Relaxed point defects in TlK3Pt2Te4 (C2)

Each is one defect in a periodic cell, named by the atoms that it adds and removes. Nearby atoms may have rearranged, and its site needn't be the most stable one. Unless it was free, the lattice is the bulk crystal's, which may come from another functional.

Te in place of one K atom (K14Pt10Te21Tl5, charge +3), relaxed in r2SCAN+rVV10:
50
Lattice="0 -10.0628 0 -7.9548 -5.0314 7.0631 -14.0716 0 -7.0823" pbc="T T T"
Tl -14.16 -7.79 -6.719
Te -12.497 -4.639 -6.224
Pt -14.962 -5.102 -5.361
Te -12.998 -9.935 -4.35
K -15.639 -2.143 -3.806
K -15.955 -8.176 -3.474
K -11.397 -6.998 -3.506
K -7.024 -2.036 -3.533
K -11.472 -2.907 -3.384
Te -18.765 -10.174 -2.751
Te -9.878 -9.992 -2.783
Te -14.368 -5.208 -2.782
Te -5.522 -5.054 -2.769
Pt -12.317 -9.995 -1.789
Pt -16.817 -5.223 -1.82
Pt -7.966 -4.997 -1.781
Pt -3.517 -0.047 -1.731
Te -14.757 -10.154 -0.831
Te -5.966 -10.052 -0.774
Te -19.257 -5.089 -0.771
Te -10.37 -5.028 -0.694
Te -1.585 -4.549 -0.729
K -4.319 -7.059 -0.091
K -17.547 -12.119 -0.008
Tl -17.355 -8.049 -0.029
Tl -8.787 -8.003 -0.001
K -13.182 -7.112 0.023
Tl -4.505 -2.899 0.03
K -8.756 -2.029 -0.013
Tl -13.176 -13.026 0.095
Te -16.081 -5.173 0.734
Te -7.232 -5.13 0.747
Te -11.652 -10.166 0.762
Te -2.868 -10.141 0.822
Pt -14.13 -10.136 1.735
Pt -18.526 -5.034 1.734
Pt -5.34 -10.119 1.786
Pt -9.65 -5.17 1.833
Te -16.593 -9.996 2.711
Te -3.347 -5.124 2.697
Te -7.779 -9.973 2.801
Te -12.136 -4.99 2.765
K -6.047 -7.077 3.271
K -10.718 -8.036 3.415
K -15.034 -13.054 3.479
K -10.593 -12.073 3.539
K -6.246 -3.054 3.499
Te -9.038 -5.082 4.42
Pt -7.039 -9.572 5.315
Te -7.613 -7.165 6.356

Te in place of one K atom (K14Pt10Te21Tl5, charge -1), loosely relaxed in r2SCAN+rVV10:
50
Lattice="0 -10.0628 0 -7.9548 -5.0314 7.0631 -14.0716 0 -7.0823" pbc="T T T"
Tl -14.923 -7.717 -5.545
Pt -14.874 -4.789 -5.412
Te -12.877 -10.021 -4.36
K -11.347 -3.014 -3.664
K -11.351 -7.083 -3.629
K -15.605 -11.88 -3.527
Te -17.178 -7.75 -3.082
Te -18.666 -10.319 -2.959
Te -14.182 -4.955 -2.867
Te -9.782 -10.121 -2.796
Pt -16.637 -5.063 -1.884
Pt -12.239 -10.12 -1.799
Pt -7.849 -5.129 -1.772
Te -6.039 -10.078 -0.916
Te -10.335 -5.058 -0.875
Te -19.109 -4.96 -0.85
Te -14.698 -10.069 -0.762
K -13.182 -7.083 -0.207
Tl -13.134 -12.973 -0.107
K -17.55 -12.084 -0.064
Tl -4.408 -2.952 -0.08
Tl -8.736 -7.951 -0.043
K -21.918 -6.938 -0.039
K -8.76 -2.087 -0.046
Tl -17.518 -7.878 0.077
K -4.267 -7.067 0.215
Te -20.373 -10.009 0.647
Te -2.913 -10.232 0.654
Te -15.935 -5.053 0.686
Te -11.555 -10.127 0.758
Te -7.197 -5.087 0.793
Pt -5.372 -10.252 1.628
Pt -18.393 -5.055 1.697
Pt -9.692 -5.111 1.7
Pt -13.995 -10.197 1.772
Te -12.172 -5.053 2.599
Te -16.466 -10.146 2.737
Te -7.794 -10.09 2.664
Te -3.24 -4.573 2.678
K -14.941 -13.122 3.434
K -10.651 -8.054 3.441
K -14.909 -7.184 3.429
K -6.339 -7.118 3.538
K -6.395 -13.131 3.637
K -10.568 -12.177 3.574
Te -9.081 -5.115 4.272
Te -13.341 -10.191 4.351
Pt -6.988 -10.028 5.19
Pt -11.548 -5.11 5.176
Te -9.429 -9.915 6.171

Te in place of one K atom (K14Pt10Te21Tl5, charge -3), relaxed in r2SCAN+rVV10:
50
Lattice="0 -10.0628 0 -7.9548 -5.0314 7.0631 -14.0716 0 -7.0823" pbc="T T T"
K -14.07 -1.964 -7.068
Tl -14.364 -7.836 -6.462
Pt -15.014 -4.875 -5.328
Te -12.869 -9.977 -4.341
K -11.322 -2.961 -3.782
Te -16.019 -8.243 -3.725
K -11.489 -7.043 -3.578
K -15.774 -11.811 -3.535
Te -18.848 -10.174 -2.783
Te -14.261 -4.775 -2.799
Te -9.798 -10.083 -2.709
Te -5.407 -5.145 -2.63
Pt -12.269 -10.074 -1.759
Pt -16.704 -4.876 -1.777
Pt -7.888 -5.107 -1.747
Te -10.373 -5.04 -0.866
Te -6.064 -10.039 -0.845
Tl -17.237 -7.871 -0.812
Te -1.718 -4.912 -0.782
Te -14.71 -10.053 -0.707
Te -19.155 -4.994 -0.736
K -13.197 -7.078 -0.199
Tl -13.179 -2.967 -0.109
K -17.599 -12.065 -0.032
Tl -4.349 -2.903 0.016
K -8.773 -2.088 0.003
Tl -8.776 -7.943 0.051
K -4.285 -7.043 0.275
Te -2.944 -10.098 0.699
Te -20.509 -10.036 0.72
Te -15.907 -5.054 0.746
Te -11.587 -10.155 0.804
Te -7.234 -5.084 0.834
Pt -5.4 -10.135 1.724
Pt -9.737 -5.138 1.718
Pt -14.011 -10.22 1.83
Pt -18.361 -5.068 1.789
Te -12.229 -5.046 2.573
Te -7.849 -10.063 2.715
Te -16.505 -10.127 2.755
Te -3.375 -4.632 2.778
K -14.967 -13.103 3.48
K -10.707 -8.079 3.485
K -14.926 -7.171 3.463
K -5.95 -7.112 3.579
K -6.382 -13.106 3.722
K -10.594 -12.235 3.65
Te -9.097 -5.214 4.276
Pt -11.597 -5.187 5.199
Pt -7.21 -10.108 5.272

Te in place of one K atom (K14Pt10Te21Tl5, charge +2, atomic moments summing to 0.7 μB), relaxed in r2SCAN+rVV10:
50
Lattice="0 -10.0628 0 -7.9548 -5.0314 7.0631 -14.0716 0 -7.0823" pbc="T T T"
Tl -14.12 -7.798 -6.772
Te -12.506 -4.768 -6.231
Pt -14.973 -5.096 -5.324
Pt -10.575 -0.007 -5.309
Te -13.002 -9.932 -4.321
Te -8.645 -4.977 -4.328
K -15.642 -2.114 -3.839
K -15.941 -8.135 -3.491
K -11.41 -7.001 -3.493
K -7.03 -2.038 -3.525
K -11.489 -2.906 -3.434
Te -18.731 -10.179 -2.778
Te -9.874 -9.986 -2.76
Te -5.509 -5.033 -2.767
Te -14.372 -5.159 -2.749
Pt -12.318 -9.993 -1.767
Pt -16.828 -5.203 -1.796
Pt -7.951 -5.006 -1.766
Pt -3.528 -0.032 -1.745
Te -14.779 -10.133 -0.833
Te -5.986 -10.015 -0.801
Te -19.272 -5.069 -0.752
Te -10.368 -5.026 -0.703
Te -1.576 -4.66 -0.732
K -4.316 -7.033 -0.092
K -17.562 -12.102 -0.018
Tl -17.416 -8.032 0.017
Tl -8.781 -7.987 0.03
K -13.194 -7.112 0.018
Tl -4.463 -2.878 0.043
K -8.766 -2.02 -0.009
Tl -13.199 -13.008 0.072
Te -11.664 -10.161 0.787
Te -2.875 -10.116 0.803
Te -16.08 -5.144 0.752
Te -7.22 -5.104 0.765
Pt -14.143 -10.128 1.739
Pt -5.348 -10.125 1.759
Pt -9.647 -5.156 1.829
Te -3.362 -5.08 2.72
Te -12.136 -4.997 2.749
Te -7.786 -10.04 2.787
K -6.013 -7.139 3.225
K -15.029 -13.041 3.479
K -10.684 -8.034 3.451
K -6.238 -3.055 3.532
K -10.593 -12.079 3.555
Te -9.038 -5.07 4.417
Pt -7.044 -9.695 5.318
Te -7.545 -7.186 6.226

Te in place of one K atom (K14Pt10Te21Tl5, charge -2, atomic moments summing to 0.6 μB), relaxed in r2SCAN+rVV10:
50
Lattice="0 -10.0628 0 -7.9548 -5.0314 7.0631 -14.0716 0 -7.0823" pbc="T T T"
Tl -14.474 -7.843 -6.352
Pt -15.019 -4.907 -5.377
Te -12.907 -9.978 -4.319
K -11.346 -2.976 -3.742
Te -16.321 -8.184 -3.559
K -11.411 -7.059 -3.574
K -15.699 -11.857 -3.512
Te -18.73 -10.225 -2.874
Te -14.31 -4.913 -2.845
Te -9.819 -10.094 -2.726
Te -5.41 -5.16 -2.626
Pt -12.284 -10.085 -1.75
Pt -16.744 -4.868 -1.802
Pt -7.889 -5.106 -1.746
Te -6.053 -10.057 -0.879
Te -10.378 -5.027 -0.874
Te -19.194 -4.936 -0.751
Te -14.722 -10.07 -0.676
Tl -17.323 -7.861 -0.541
K -13.188 -7.088 -0.173
Tl -13.16 -13.012 -0.102
K -17.611 -12.049 -0.021
Tl -8.754 -7.938 0.037
K -21.977 -6.994 -0.026
Tl -4.364 -2.959 0.002
K -8.749 -2.083 0.013
K -4.215 -7.058 0.276
Te -2.934 -10.203 0.643
Te -20.483 -10.042 0.726
Te -15.974 -5.068 0.729
Te -11.573 -10.165 0.802
Te -7.232 -5.102 0.83
Pt -5.381 -10.178 1.673
Pt -9.738 -5.122 1.701
Pt -13.996 -10.23 1.841
Pt -18.417 -5.032 1.774
Te -12.223 -5.042 2.585
Te -7.8 -9.998 2.716
Te -3.379 -4.574 2.734
Te -16.489 -10.118 2.753
K -14.985 -13.107 3.476
K -10.701 -8.061 3.468
K -14.932 -7.174 3.464
K -10.604 -12.204 3.597
K -5.878 -7.094 3.597
K -6.414 -13.079 3.702
Te -9.088 -5.169 4.258
Pt -11.578 -5.141 5.172
Pt -7.083 -10.002 5.254
Te -9.563 -9.947 6.196

Te in place of one Tl atom (K15Pt10Te21Tl4, charge +1), relaxed in r2SCAN+rVV10:
50
Lattice="0 -10.0628 0 -7.9548 -5.0314 7.0631 -14.0716 0 -7.0823" pbc="T T T"
Te -14.585 -7.879 -6.04
Pt -14.944 -5.247 -5.37
Te -12.991 -10.001 -4.48
K -15.811 -11.989 -3.553
K -11.407 -7.029 -3.568
K -11.401 -2.98 -3.557
K -16.073 -7.823 -3.082
Te -18.667 -10.019 -2.796
Te -9.897 -10.038 -2.818
Te -14.223 -4.888 -2.822
Pt -12.383 -9.941 -1.89
Pt -7.863 -5.028 -1.803
Pt -16.672 -4.924 -1.811
Te -19.129 -5.113 -0.881
Te -10.344 -4.979 -0.881
Te -14.799 -10.023 -0.814
Te -5.965 -10.038 -0.833
K -17.561 -12.152 -0.059
K -13.127 -7.027 -0.075
Tl -8.755 -7.856 0.007
K -4.37 -7.038 0.01
Tl -4.467 -2.933 -0.027
K -8.754 -1.998 -0.046
Tl -13.221 -12.971 0.061
Tl -17.736 -8.008 0.139
Te -11.638 -10.112 0.637
Te -20.427 -10.233 0.685
Te -2.79 -10.124 0.674
Te -16.033 -5.183 0.732
Te -7.205 -5.001 0.764
Pt -14.059 -10.127 1.713
Pt -5.224 -10.001 1.716
Pt -18.495 -5.082 1.677
Pt -9.7 -5.104 1.687
Te -16.508 -10.072 2.708
Te -7.677 -9.986 2.683
Te -12.153 -5.076 2.667
Te -3.306 -4.826 2.709
K -10.54 -12.184 3.443
K -15.003 -13.096 3.49
K -10.608 -8.092 3.476
K -14.929 -7.128 3.53
K -6.131 -7.02 3.461
K -6.337 -13.009 3.807
Te -9.029 -5.128 4.236
Te -13.364 -10.153 4.27
Pt -11.47 -5.069 5.222
Pt -7.048 -10.043 5.254
Te -9.491 -10.228 6.187
K -7.934 -7.141 6.959

K in place of one Te atom (K16Pt10Te19Tl5, charge +1), relaxed in r2SCAN+rVV10:
50
Lattice="0 -10.0628 0 -7.9548 -5.0314 7.0631 -14.0716 0 -7.0823" pbc="T T T"
K -14.061 -2.07 -6.999
Te -12.574 -5.184 -6.146
Pt -15.056 -5.102 -5.271
Pt -10.786 -0.153 -5.216
K -16.043 -7.976 -4.126
Te -13.207 -10.156 -3.988
K -15.907 -2.19 -3.558
K -11.4 -7.211 -3.479
K -11.634 -3.118 -3.372
Te -9.897 -10.234 -2.753
Te -18.551 -10.028 -2.699
Te -14.47 -5.261 -2.669
Pt -7.785 -5.066 -1.965
Pt -16.939 -5.112 -1.752
Pt -12.258 -10.195 -1.469
K -15.369 -8.849 -0.985
Te -10.231 -5.049 -0.951
Te -5.895 -10.139 -0.776
Te -19.405 -4.993 -0.765
K -4.357 -7.108 -0.101
Tl -13.267 -12.593 -0.007
K -17.76 -12.196 0.027
Tl -8.623 -7.942 0.02
Tl -4.37 -3.018 -0.046
K -8.712 -2.057 -0.006
K -12.817 -6.911 0.12
Tl -18.262 -7.847 0.313
Te -7.165 -5.078 0.631
Te -2.783 -10.257 0.687
Te -16.265 -5.185 0.797
Te -11.302 -9.945 0.888
Pt -13.761 -10.172 1.6
Pt -9.626 -5.044 1.642
Pt -5.182 -10.101 1.786
Te -16.329 -10.124 2.447
Te -3.477 -4.99 2.728
Te -12.08 -4.863 2.665
Te -7.626 -9.985 2.813
K -14.979 -13.131 3.505
K -6.177 -13.007 3.477
K -10.437 -12.073 3.526
K -14.908 -7.132 3.509
K -6.142 -7.049 3.548
K -10.537 -7.94 3.615
Te -13.281 -10.108 4.215
Te -8.964 -5.006 4.22
Pt -11.419 -5.028 5.221
Pt -6.956 -10.079 5.392
Te -9.451 -10.081 6.272
Tl -7.985 -13.058 6.999

K in place of one Te atom (K16Pt10Te19Tl5, charge +3), relaxed in r2SCAN+rVV10:
50
Lattice="0 -10.0628 0 -7.9548 -5.0314 7.0631 -14.0716 0 -7.0823" pbc="T T T"
K -14.091 -2.102 -7.019
Te -12.599 -5.238 -6.199
Pt -15.063 -5.095 -5.28
Pt -10.726 -0.194 -5.248
K -16.037 -7.984 -4.098
Te -13.127 -10.2 -3.976
K -15.921 -2.178 -3.588
K -7.033 -8.126 -3.531
K -11.373 -7.188 -3.499
K -11.53 -3.194 -3.535
Te -9.886 -10.254 -2.801
Te -18.598 -10.037 -2.736
Te -14.452 -5.217 -2.69
Pt -7.806 -4.98 -1.893
Pt -16.918 -5.114 -1.764
Pt -12.135 -10.31 -1.524
K -15.273 -8.935 -0.891
Te -10.259 -4.938 -0.905
Te -5.953 -10.099 -0.802
Te -19.383 -5.044 -0.769
Tl -13.047 -12.703 -0.005
K -17.742 -12.232 0.01
K -8.711 -12.036 0.034
K -4.379 -7.104 -0.04
Tl -18.292 -7.912 0.101
Tl -8.568 -7.901 0.101
K -12.862 -6.77 0.06
Tl -4.375 -2.989 0.068
Te -2.84 -10.25 0.653
Te -7.197 -5.006 0.678
Te -16.223 -5.24 0.773
Te -11.372 -9.811 0.875
Pt -13.75 -10.328 1.726
Pt -9.653 -4.996 1.671
Pt -5.235 -10.105 1.753
Te -16.288 -10.162 2.508
Te -12.11 -4.835 2.64
Te -3.474 -4.984 2.733
Te -7.666 -9.965 2.781
K -6.21 -13.004 3.528
K -10.456 -12.037 3.507
K -14.875 -7.123 3.51
K -6.169 -7.036 3.539
K -10.552 -7.922 3.68
Te -9.01 -4.979 4.242
Te -13.331 -10.102 4.28
Pt -11.477 -15.016 5.2
Pt -7.005 -10.079 5.356
Te -9.484 -10.14 6.276
Tl -8.001 -13.096 7.011

K in place of one Te atom (K16Pt10Te19Tl5, charge -1), relaxed in r2SCAN+rVV10:
50
Lattice="0 -10.0628 0 -7.9548 -5.0314 7.0631 -14.0716 0 -7.0823" pbc="T T T"
Te -12.532 -5.188 -6.16
Pt -15.018 -5.165 -5.337
Te -13.037 -10.069 -4.346
Te -8.609 -4.998 -4.285
K -15.938 -8.026 -4.086
K -15.796 -2.214 -3.608
K -11.371 -7.17 -3.429
K -11.605 -2.937 -3.152
Te -9.604 -10.054 -2.89
Te -14.35 -5.292 -2.761
Te -18.48 -10.086 -2.643
Te -5.315 -5.01 -2.539
Pt -12.303 -10.061 -1.842
Pt -16.808 -5.21 -1.84
Pt -7.846 -5.072 -1.742
K -15.357 -8.539 -0.907
Te -19.262 -5.068 -0.862
Te -10.297 -5.012 -0.797
Te -5.931 -10.135 -0.693
Tl -14.234 -11.652 -0.524
Tl -8.723 -7.944 -0.147
K -8.837 -12.053 -0.023
K -21.995 -7.14 -0.016
K -4.356 -7.148 -0.023
Tl -4.446 -3.08 0
K -17.637 -12.243 0.128
K -12.775 -6.976 0.142
Tl -18.196 -7.884 0.542
Te -11.762 -10.181 0.709
Te -2.757 -10.239 0.735
Te -16.065 -5.292 0.682
Te -7.209 -5.12 0.847
Pt -18.544 -5.174 1.716
Pt -14.135 -10.101 1.816
Pt -5.155 -10.12 1.843
Pt -9.68 -5.081 1.774
Te -12.146 -4.987 2.746
Te -3.427 -5.039 2.679
Te -7.623 -10.055 2.821
K -14.829 -12.988 3.318
K -10.582 -12.115 3.447
K -10.568 -8.068 3.44
K -6.144 -13.052 3.507
K -14.846 -7.148 3.552
K -6.094 -7.138 3.561
Te -9.003 -5.092 4.318
Pt -11.46 -5.112 5.291
Pt -6.922 -10.118 5.388
Te -9.437 -10.118 6.208
Tl -7.875 -13.093 6.98

K in place of one Te atom (K16Pt10Te19Tl5, charge +2, atomic moments summing to 0.6 μB), relaxed in r2SCAN+rVV10:
50
Lattice="0 -10.0628 0 -7.9548 -5.0314 7.0631 -14.0716 0 -7.0823" pbc="T T T"
K -14.07 -2.079 -7.013
Te -12.586 -5.194 -6.161
Pt -15.059 -5.105 -5.264
Pt -10.762 -0.156 -5.213
K -16.045 -7.992 -4.141
Te -13.189 -10.168 -3.989
K -15.915 -2.195 -3.569
K -7.034 -8.103 -3.526
K -11.405 -7.191 -3.506
K -11.63 -3.148 -3.414
Te -9.917 -10.231 -2.752
Te -18.565 -10.03 -2.715
Te -14.467 -5.266 -2.663
Pt -7.767 -5.037 -1.943
Pt -16.935 -5.114 -1.748
Pt -12.235 -10.244 -1.504
K -15.357 -8.811 -0.954
Te -10.218 -5.015 -0.953
Te -5.917 -10.123 -0.793
Te -19.398 -4.998 -0.752
K -4.358 -7.111 -0.084
Tl -13.2 -12.661 0.039
K -17.76 -12.193 0.011
Tl -4.358 -3.012 0.003
K -8.698 -2.04 0.015
Tl -8.597 -7.94 0.086
K -12.792 -6.876 0.09
Tl -18.292 -7.853 0.262
Te -7.166 -5.064 0.642
Te -2.808 -10.27 0.657
Te -16.248 -5.181 0.798
Te -11.328 -9.927 0.88
Pt -13.783 -10.228 1.631
Pt -9.628 -5.036 1.639
Pt -5.198 -10.107 1.768
Te -16.322 -10.135 2.467
Te -12.087 -4.845 2.637
Te -3.477 -4.997 2.737
Te -7.632 -9.987 2.803
K -6.18 -13.01 3.496
K -10.421 -12.063 3.529
K -14.902 -7.12 3.506
K -10.53 -7.93 3.632
K -6.147 -7.049 3.556
Te -13.288 -10.097 4.206
Te -8.979 -4.998 4.218
Pt -11.443 -4.996 5.199
Pt -6.971 -10.082 5.38
Te -9.463 -10.092 6.28
Tl -7.989 -13.063 6.989

K in place of one Pt atom (K16Pt9Te20Tl5, charge -1), loosely relaxed in r2SCAN+rVV10:
50
Lattice="0 -10.0628 0 -7.9548 -5.0314 7.0631 -14.0716 0 -7.0823" pbc="T T T"
Te -12.463 -4.964 -6.249
Pt -14.97 -5.055 -5.344
Te -8.706 -4.833 -4.348
Te -13.321 -10.046 -4.17
K -15.949 -8.026 -3.802
K -7.13 -7.916 -3.525
K -11.446 -7.189 -3.544
K -15.925 -2.122 -3.542
K -7.013 -1.937 -3.524
K -11.682 -2.995 -3.142
Te -18.668 -10.074 -2.762
Te -14.306 -5.176 -2.805
Te -5.494 -4.936 -2.756
Te -9.76 -9.968 -2.348
Pt -16.737 -5.092 -1.837
Pt -7.948 -4.954 -1.794
Pt -12.337 -10.043 -1.681
Te -19.326 -4.864 -1.167
Te -14.8 -10.123 -0.79
Te -6.005 -10.026 -0.789
Te -10.374 -5.105 -0.8
Tl -17.179 -7.94 -0.523
K -4.382 -7.031 -0.06
Tl -13.11 -13.062 0.045
Tl -21.796 -12.985 0.046
K -17.604 -12.129 -0.02
K -13.113 -7.119 -0.032
K -21.987 -6.978 -0.021
Tl -4.368 -2.901 -0.011
K -8.81 -12.127 0.11
Tl -8.863 -8.027 0.179
Te -15.663 -4.911 0.619
Te -2.864 -10.1 0.743
Te -7.223 -5.052 0.737
Te -11.688 -10.088 0.876
K -18.457 -6.031 1.725
Pt -5.307 -10.06 1.763
Pt -14.175 -10.024 1.766
Pt -9.692 -5.04 1.756
Te -12.16 -4.951 2.713
Te -3.368 -5.045 2.693
Te -7.76 -10.019 2.791
K -6.233 -2.942 3.329
K -10.615 -7.966 3.542
K -6.213 -7.069 3.467
K -10.585 -12.077 3.591
Te -9.037 -4.986 4.319
Pt -11.506 -15.061 5.273
Pt -7.036 -10.028 5.331
Te -9.511 -9.986 6.246

Tl in place of one Te atom (K15Pt10Te19Tl6, charge +1), relaxed in r2SCAN+rVV10:
50
Lattice="0 -10.0628 0 -7.9548 -5.0314 7.0631 -14.0716 0 -7.0823" pbc="T T T"
Tl -14.111 -7.944 -6.99
K -14.094 -2.023 -6.999
Te -12.598 -5.076 -6.214
Pt -15.068 -5.047 -5.233
Pt -10.777 -10.103 -5.149
Te -13.198 -10.127 -3.919
K -16.069 -7.978 -3.761
K -11.464 -7.119 -3.557
K -11.468 -3.057 -3.564
K -15.997 -2.089 -3.615
Te -18.726 -10.072 -2.774
Te -9.949 -10.11 -2.659
Te -14.46 -5.075 -2.642
Pt -7.814 -5.037 -1.999
Pt -16.937 -5.019 -1.697
Pt -12.312 -10.19 -1.354
Te -10.274 -5.028 -0.975
Te -5.938 -10.063 -0.86
Tl -15.059 -9.706 -0.905
Te -19.409 -4.985 -0.682
Te -1.602 -5.023 -0.736
Tl -17.875 -7.897 -0.052
Tl -13.114 -12.82 -0.011
K -17.819 -12.115 -0.041
K -4.379 -7.075 -0.046
K -12.981 -6.969 0.048
Tl -4.388 -2.925 0.048
K -8.679 -2.053 -0.018
Tl -8.656 -7.923 0.052
Te -7.18 -5.063 0.59
Te -2.837 -10.131 0.706
Te -16.277 -5.057 0.864
Te -11.258 -9.973 0.969
Pt -13.76 -10.18 1.515
Pt -9.636 -5.055 1.617
Pt -5.293 -10.106 1.729
Te -16.329 -10.095 2.412
Te -12.085 -4.914 2.636
Te -7.726 -10.009 2.764
Te -3.476 -4.986 2.787
K -14.998 -13.096 3.504
K -6.244 -13.045 3.513
K -14.945 -7.101 3.496
K -6.192 -7.051 3.55
K -10.452 -12.108 3.614
K -10.571 -7.941 3.681
Te -13.314 -10.1 4.166
Te -8.977 -5.024 4.206
Pt -11.435 -4.995 5.209
Pt -7.091 -10.075 5.341

Tl in place of one Te atom (K15Pt10Te19Tl6, charge +3), relaxed in r2SCAN+rVV10:
50
Lattice="0 -10.0628 0 -7.9548 -5.0314 7.0631 -14.0716 0 -7.0823" pbc="T T T"
Te -12.605 -5.174 -6.155
Pt -15.092 -5.058 -5.232
Pt -10.528 -10.005 -5.039
Tl -13.232 -9.518 -4.64
K -16.185 -7.943 -3.573
K -16.05 -12.102 -3.549
K -6.986 -8.013 -3.517
K -11.445 -2.993 -3.539
K -11.102 -6.996 -3.417
Te -18.784 -10.045 -2.695
Te -14.448 -5.009 -2.698
Te -9.673 -10.145 -2.642
Pt -12.17 -10 -2.078
Pt -7.87 -4.994 -1.904
Pt -16.87 -4.959 -1.659
Te -14.668 -10.017 -1.115
Te -5.938 -10.111 -0.765
Te -10.3 -4.955 -0.828
Te -1.606 -5.283 -0.695
Te -19.291 -5.054 -0.511
K -17.603 -12.01 -0.039
Tl -17.467 -7.979 -0.044
K -4.448 -7.103 -0.032
K -13.156 -7.012 -0.047
Tl -4.385 -2.973 0.008
Tl -13.232 -12.979 0.061
Tl -8.699 -7.919 0.121
K -8.675 -2.038 0.091
Te -11.623 -10.097 0.521
Te -7.179 -5.059 0.659
Te -2.859 -10.157 0.806
Te -16.105 -4.97 0.838
Pt -14.047 -10.086 1.508
Pt -9.631 -5.04 1.719
Pt -5.322 -10.137 1.806
Te -16.477 -9.974 2.574
Te -12.098 -5.007 2.706
Te -7.782 -10.014 2.818
Te -3.493 -4.947 2.829
K -6.259 -13.053 3.523
K -10.57 -12.119 3.453
K -10.627 -8.042 3.503
K -14.848 -7.087 3.511
K -6.214 -7.039 3.533
Te -13.392 -10.095 4.097
Te -9.018 -5.042 4.3
Pt -11.454 -5.063 5.289
Pt -7.13 -10.132 5.395
Tl -8.01 -13.028 6.874
K -8.075 -7.22 6.937

Tl in place of one Te atom (K15Pt10Te19Tl6, charge -3), relaxed in r2SCAN+rVV10:
50
Lattice="0 -10.0628 0 -7.9548 -5.0314 7.0631 -14.0716 0 -7.0823" pbc="T T T"
Tl -14.002 -7.917 -7.017
Te -12.505 -5.04 -6.25
Pt -15.002 -5.107 -5.372
Te -13.01 -10.013 -4.33
Te -8.579 -5.03 -4.296
K -15.808 -2.096 -3.562
K -15.877 -8.056 -3.535
K -11.349 -7.139 -3.488
K -11.415 -2.91 -3.512
Te -9.606 -10.055 -2.898
Te -18.652 -10.144 -2.76
Te -14.264 -5.093 -2.836
Te -5.37 -4.984 -2.476
Pt -12.256 -10.037 -1.806
Pt -16.727 -5.058 -1.82
Pt -3.579 -0.023 -1.766
Pt -7.935 -5.064 -1.725
Te -19.205 -4.993 -0.866
Tl -14.891 -10.076 -0.814
Te -6.042 -10.052 -0.783
Te -10.453 -4.96 -0.83
Tl -13.405 -12.82 -0.075
Tl -8.881 -7.941 -0.117
K -13.209 -7.066 -0.056
K -8.865 -2.008 -0.062
K -21.966 -7.038 -0.006
K -17.624 -12.101 0.053
Tl -17.417 -8.004 0.098
K -4.38 -7.119 0.054
Tl -4.416 -2.947 0.057
Te -11.705 -10.122 0.74
Te -16.061 -5.08 0.733
Te -2.805 -10.089 0.8
Te -7.293 -5.11 0.844
Pt -18.526 -5.054 1.695
Pt -9.762 -5.031 1.737
Pt -5.291 -10.109 1.757
Pt -14.068 -10.139 1.86
Te -7.758 -10.036 2.739
Te -3.386 -5.048 2.706
Te -12.225 -4.917 2.684
K -10.674 -7.998 3.427
K -6.24 -13.059 3.51
K -14.879 -12.965 3.502
K -10.642 -12.083 3.498
K -14.856 -7.145 3.495
K -6.153 -7.125 3.579
Te -9.075 -5.047 4.299
Pt -7.051 -10.062 5.314
Te -9.55 -10.02 6.209

Tl in place of one Te atom (K15Pt10Te19Tl6, charge +2, atomic moments summing to 0.7 μB), relaxed in r2SCAN+rVV10:
50
Lattice="0 -10.0628 0 -7.9548 -5.0314 7.0631 -14.0716 0 -7.0823" pbc="T T T"
Te -12.642 -5.124 -6.172
Pt -15.135 -5.041 -5.251
Pt -10.482 -10.018 -4.969
Tl -13.231 -9.778 -4.554
K -16.158 -7.969 -3.605
K -16.073 -2.053 -3.575
K -11.187 -7.025 -3.48
K -11.391 -2.967 -3.546
Te -18.797 -10.08 -2.697
Te -14.466 -5.02 -2.713
Te -9.552 -10.096 -2.601
Pt -12.027 -10.026 -2.028
Pt -7.864 -5.001 -1.915
Pt -16.887 -4.999 -1.643
Te -14.585 -10.036 -1.157
Te -10.306 -4.978 -0.872
Te -5.957 -10.081 -0.776
Te -1.673 -5.111 -0.737
Te -19.302 -5.053 -0.447
Tl -17.443 -7.946 -0.078
K -13.148 -7.023 -0.066
Tl -13.182 -12.962 0.024
K -17.596 -12.022 -0.038
K -4.436 -7.072 -0.03
Tl -4.407 -2.952 0.045
Tl -8.728 -7.912 0.129
K -8.691 -2.06 0.093
Te -11.576 -10.082 0.599
Te -7.189 -5.065 0.66
Te -2.881 -10.129 0.774
Te -16.06 -4.99 0.842
Pt -14.035 -10.089 1.503
Pt -9.654 -5.057 1.689
Pt -5.335 -10.127 1.794
Te -16.479 -9.983 2.561
Te -12.115 -5 2.679
Te -7.795 -10.023 2.8
Te -3.528 -4.975 2.85
K -14.912 -13.025 3.502
K -10.562 -12.123 3.487
K -10.626 -8.03 3.5
K -14.833 -7.092 3.504
K -6.288 -13.065 3.573
K -6.221 -7.062 3.57
Te -13.386 -10.089 4.092
Te -9.033 -5.054 4.268
Pt -11.477 -5.05 5.267
Pt -7.162 -10.101 5.381
Tl -8.104 -12.989 6.948
K -8.076 -7.154 6.943
